Relaxed crystal structures

AgHg2InS4 (Pmn21), relaxed in r2SCAN:
{"group": "Pmn2_1", "cell": {"a": 8.333, "b": 7.163, "c": 6.792}, "sites": [["Ag", "2a", 0, 0.1597, 0], ["Hg", "4b", 0.2477, 0.3317, 0.4987], ["In", "2a", 0, 0.8272, 0.5009], ["S", "2a", 0, 0.1538, 0.6239], ["S", "2a", 0, 0.8277, 0.1355], ["S", "4b", 0.2475, 0.6715, 0.6198]]}
